Relaxed surfaces of TiHf2AuPt2Zn3 (Cmcm)

Miller indices refer to the conventional cell with roughly a = 4.3 Å, b = 8.8 Å, c = 15.7 Å. A slab's termination, or an adsorbate's site, needn't be the most stable one. Unless it was free, the lattice is the bulk crystal's, which may come from another functional.

A (001) slab (2 Au, 4 Hf, 4 Pt, 2 Ti and 6 Zn atoms), relaxed in PBEsol with the first 6 atoms held:
18
Lattice="4.3063 0 0 2.1532 4.3701 0 0 0 29.463" pbc="T T F"
Hf 4.306 2.663 12.688
Pt 2.153 1.043 12.837
Zn 4.306 0.038 14.078
Ti 2.153 1.797 15.385
Au 4.306 3.423 15.385
Zn 4.306 0.038 16.691
Au 2.153 1.157 7.534
Ti 4.306 2.721 7.728
Zn 2.153 4.307 8.515
Pt 4.306 3.428 10.088
Hf 2.153 1.803 10.175
Zn 4.306 0.063 11.401
Pt 2.153 1.035 17.906
Hf 4.306 2.657 18.142
Zn 2.153 4.312 19.272
Hf 2.153 1.591 20.562
Pt 4.306 3.195 20.784
Zn 2.153 4.363 21.809

A (001) slab (4 Au, 8 Hf, 8 Pt, 4 Ti and 12 Zn atoms), relaxed in PBEsol with the first 14 atoms held:
36
Lattice="4.3063 0 0 0 8.7402 0 0 0 30.7691" pbc="T T F"
Zn 0 0.038 12.772
Zn 2.153 4.408 12.772
Ti 2.153 1.797 14.078
Au 0 3.423 14.078
Ti 0 6.167 14.078
Au 2.153 7.793 14.078
Zn 0 0.038 15.385
Zn 2.153 4.408 15.385
Pt 2.153 1.043 16.626
Pt 0 5.413 16.626
Hf 0 2.663 16.775
Hf 2.153 7.033 16.775
Zn 0 0 18.021
Zn 2.153 4.37 18.021
Zn 0 0.011 7.711
Pt 0 3.11 8.749
Pt 2.153 7.58 8.749
Hf 0 5.974 8.92
Hf 2.153 1.556 8.965
Zn 2.153 4.376 9.893
Zn 0 8.618 10.247
Hf 0 2.663 11.314
Hf 2.153 6.973 11.343
Pt 0 5.373 11.54
Pt 2.153 1.029 11.565
Hf 2.153 1.728 19.325
Hf 0 6.139 19.327
Pt 0 3.364 19.366
Pt 2.153 7.77 19.409
Zn 2.153 4.516 20.532
Zn 0 8.655 20.995
Ti 0 2.712 21.772
Ti 2.153 7.036 21.795
Au 2.153 1.189 22.066
Au 0 5.431 22.059
Zn 2.153 4.009 22.968

A (010) slab (6 Au, 12 Hf, 12 Pt, 6 Ti and 18 Zn atoms), relaxed in PBEsol with the first 18 atoms held:
54
Lattice="4.3063 0 0 0 15.7691 0 0 0 27.2011" pbc="T T F"
Au 2.153 3.942 11.87
Pt 2.153 9.28 11.965
Pt 2.153 14.374 11.965
Hf 2.153 1.246 12.63
Hf 2.153 6.639 12.63
Ti 2.153 11.827 12.719
Ti 0 3.942 13.496
Hf 0 9.13 13.585
Hf 0 14.524 13.585
Pt 0 1.395 14.25
Pt 0 6.49 14.25
Au 0 11.827 14.345
Zn 2.153 0 15.293
Zn 2.153 2.636 15.255
Zn 2.153 5.248 15.255
Zn 2.153 7.885 15.293
Zn 2.153 10.521 15.331
Zn 2.153 13.133 15.331
Au 0 3.942 7.557
Pt 0 9.279 7.724
Pt 0 14.375 7.724
Hf 0 1.243 8.287
Hf 0 6.641 8.287
Ti 0 11.827 8.437
Ti 2.153 3.942 9.083
Hf 2.153 9.12 9.195
Hf 2.153 14.534 9.195
Pt 2.153 1.409 9.817
Pt 2.153 6.475 9.817
Au 2.153 11.827 9.944
Zn 0 0.026 10.946
Zn 0 2.645 10.873
Zn 0 5.24 10.873
Zn 0 7.859 10.946
Zn 0 10.533 11.002
Zn 0 13.121 11.002
Au 0 3.942 16.252
Pt 0 9.303 16.346
Pt 0 14.351 16.346
Hf 0 1.22 17.019
Hf 0 6.664 17.019
Ti 0 11.827 17.153
Ti 2.153 3.942 17.941
Hf 2.153 9.153 17.975
Hf 2.153 14.5 17.975
Pt 2.153 1.371 18.651
Pt 2.153 6.514 18.651
Au 2.153 11.827 18.862
Zn 0 2.724 19.382
Zn 0 5.161 19.382
Zn 0 10.384 19.477
Zn 0 13.27 19.477
Zn 0 0.007 19.553
Zn 0 7.878 19.553

A (130) slab (10 Au, 20 Hf, 20 Pt, 10 Ti and 30 Zn atoms), relaxed in PBEsol:
90
Lattice="7.7989 0 0 0 15.7691 0 0 0 25.4959" pbc="T T F"
Au 2.83 11.827 7.435
Pt 2.817 1.354 7.557
Pt 2.817 6.531 7.557
Zn 0.532 7.894 7.808
Zn 0.532 15.759 7.808
Hf 5.481 1.252 7.857
Zn 0.617 2.695 7.898
Zn 0.617 5.19 7.898
Hf 5.481 6.633 7.857
Zn 0.568 10.455 7.863
Ti 5.471 11.827 7.892
Zn 0.568 13.199 7.863
Hf 3.363 9.157 8.147
Hf 3.363 14.496 8.147
Ti 3.344 3.942 8.196
Au 6.098 3.942 8.279
Pt 6.076 9.254 8.288
Pt 6.076 14.4 8.288
Ti 2.082 11.827 9.9
Hf 2.127 1.239 10.011
Pt 7.197 1.386 9.96
Pt 7.197 6.498 9.96
Hf 2.127 6.645 10.011
Au 7.195 11.827 9.954
Zn 4.858 10.526 10.31
Zn 4.858 13.128 10.31
Zn 4.887 2.66 10.38
Zn 4.887 5.225 10.38
Zn 4.865 7.901 10.363
Zn 4.865 15.753 10.363
Ti 7.646 3.942 10.632
Hf 7.617 9.132 10.579
Hf 7.617 14.521 10.579
Au 2.526 3.942 10.722
Pt 2.508 9.284 10.668
Pt 2.508 14.369 10.668
Au 3.587 11.827 12.279
Pt 3.652 1.383 12.365
Pt 3.652 6.502 12.365
Hf 6.366 1.257 12.535
Hf 6.366 6.628 12.535
Ti 6.302 11.827 12.521
Zn 1.331 0 12.748
Zn 1.331 7.885 12.748
Zn 1.304 10.524 12.722
Zn 1.304 13.13 12.722
Zn 1.357 2.639 12.774
Zn 1.357 5.245 12.774
Ti 4.159 3.942 12.975
Hf 4.095 9.141 12.961
Hf 4.095 14.512 12.961
Pt 6.808 9.268 13.131
Pt 6.808 14.386 13.131
Au 6.874 3.942 13.217
Pt 0.154 1.4 14.828
Pt 0.154 6.485 14.828
Au 0.136 11.827 14.774
Hf 2.843 1.248 14.917
Hf 2.843 6.637 14.917
Ti 2.815 11.827 14.864
Zn 5.596 0.016 15.133
Zn 5.596 7.869 15.133
Zn 5.573 10.545 15.116
Zn 5.573 13.109 15.116
Zn 5.603 2.641 15.185
Zn 5.603 5.244 15.185
Au 3.266 3.942 15.542
Hf 0.535 9.124 15.485
Pt 3.263 9.271 15.536
Pt 3.263 14.383 15.536
Hf 0.535 14.53 15.485
Ti 0.58 3.942 15.596
Pt 4.384 1.37 17.208
Pt 4.384 6.515 17.208
Au 4.363 11.827 17.217
Hf 7.098 1.273 17.349
Hf 7.098 6.612 17.349
Ti 7.117 11.827 17.3
Zn 2.093 2.57 17.633
Ti 4.99 3.942 17.604
Zn 2.093 5.314 17.633
Hf 4.98 9.137 17.639
Zn 2.045 10.579 17.598
Zn 2.045 13.075 17.598
Hf 4.98 14.517 17.639
Zn 2.129 0.01 17.688
Zn 2.129 7.875 17.688
Pt 7.644 9.238 17.939
Pt 7.644 14.416 17.939
Au 7.63 3.942 18.061

A (131) slab (10 Au, 20 Hf, 20 Pt, 10 Ti and 30 Zn atoms), relaxed in PBEsol with the first 32 atoms held:
90
Lattice="7.7989 0 0 3.5667 15.9527 0 0 0 26.7136" pbc="T T F"
Zn 4.876 11.892 11.198
Pt 7.265 15.924 11.5
Hf 7.638 13.23 11.645
Zn 4.898 14.493 11.628
Hf 9.956 15.755 11.611
Pt 10.329 13.062 11.756
Zn 1.352 1.141 12.058
Pt 3.699 5.007 12.271
Hf 6.39 5.134 12.427
Ti 4.121 2.394 12.502
Zn 1.352 3.723 12.453
Au 6.816 2.373 12.641
Zn 9.13 6.334 12.82
Au 3.645 10.295 13
Ti 6.34 10.273 13.139
Hf 4.071 7.534 13.214
Zn 9.108 8.944 13.188
Pt 6.762 7.661 13.37
Zn 9.108 11.527 13.583
Pt 3.699 15.559 13.885
Hf 4.071 12.865 14.03
Zn 9.13 14.128 14.013
Hf 6.39 15.39 13.996
Pt 6.762 12.697 14.141
Zn 5.584 0.776 14.443
Pt 7.931 4.642 14.656
Zn 5.584 3.358 14.838
Hf 2.823 4.769 14.812
Ti 0.554 2.029 14.888
Au 3.249 2.008 15.026
Zn 5.563 5.969 15.206
Au 7.877 9.93 15.385
Pt 2.825 5.818 7.453
Zn 8.546 4.19 7.752
Au 6.251 2.95 7.855
Ti 3.586 3.415 7.91
Hf 5.532 5.731 7.916
Zn 8.379 7.083 7.981
Au 2.863 11.039 8.174
Zn 8.404 9.625 8.364
Hf 3.422 8.293 8.47
Pt 6.122 8.339 8.623
Ti 5.498 10.948 8.591
Zn 8.412 12.348 8.786
Pt 7.146 0.345 9.133
Zn 8.38 14.868 9.117
Hf 2.021 0.139 9.334
Hf 3.373 13.596 9.284
Pt 6.093 13.423 9.384
Zn 4.772 1.436 9.487
Pt 7.288 5.383 9.922
Hf 2.232 5.544 9.939
Ti 7.656 2.757 10.129
Zn 4.949 4.035 10.144
Au 2.542 2.756 10.234
Zn 4.922 6.732 10.511
Au 7.223 10.666 10.622
Ti 9.91 10.658 10.615
Zn 4.881 9.338 10.798
Hf 7.664 7.917 10.863
Pt 2.543 8.058 10.974
Zn 5.542 8.596 15.549
Ti 2.735 9.89 15.493
Hf 8.309 7.156 15.673
Pt 3.237 7.287 15.794
Zn 5.53 11.139 15.917
Zn 5.59 13.781 16.343
Pt 7.955 15.21 16.293
Hf 10.661 15.036 16.362
Pt 3.203 12.3 16.497
Hf 8.287 12.496 16.494
Zn 2.041 0.45 16.898
Pt 4.346 4.29 17.041
Ti 4.908 1.685 17.22
Hf 7.063 4.372 17.168
Zn 2.036 3.049 17.302
Au 7.576 1.665 17.52
Zn 2.065 5.575 17.689
Au 4.313 9.536 17.801
Hf 4.912 6.816 17.87
Ti 7.066 9.551 17.883
Zn 1.984 8.264 18.02
Pt 7.577 6.905 18.108
Zn 9.795 10.738 18.382
Hf 4.902 12.154 18.59
Pt 4.349 14.759 18.573
Hf 7.076 14.658 18.701
Pt 7.586 12.01 18.9
Zn 9.892 13.379 18.918
Zn 9.718 15.947 18.995
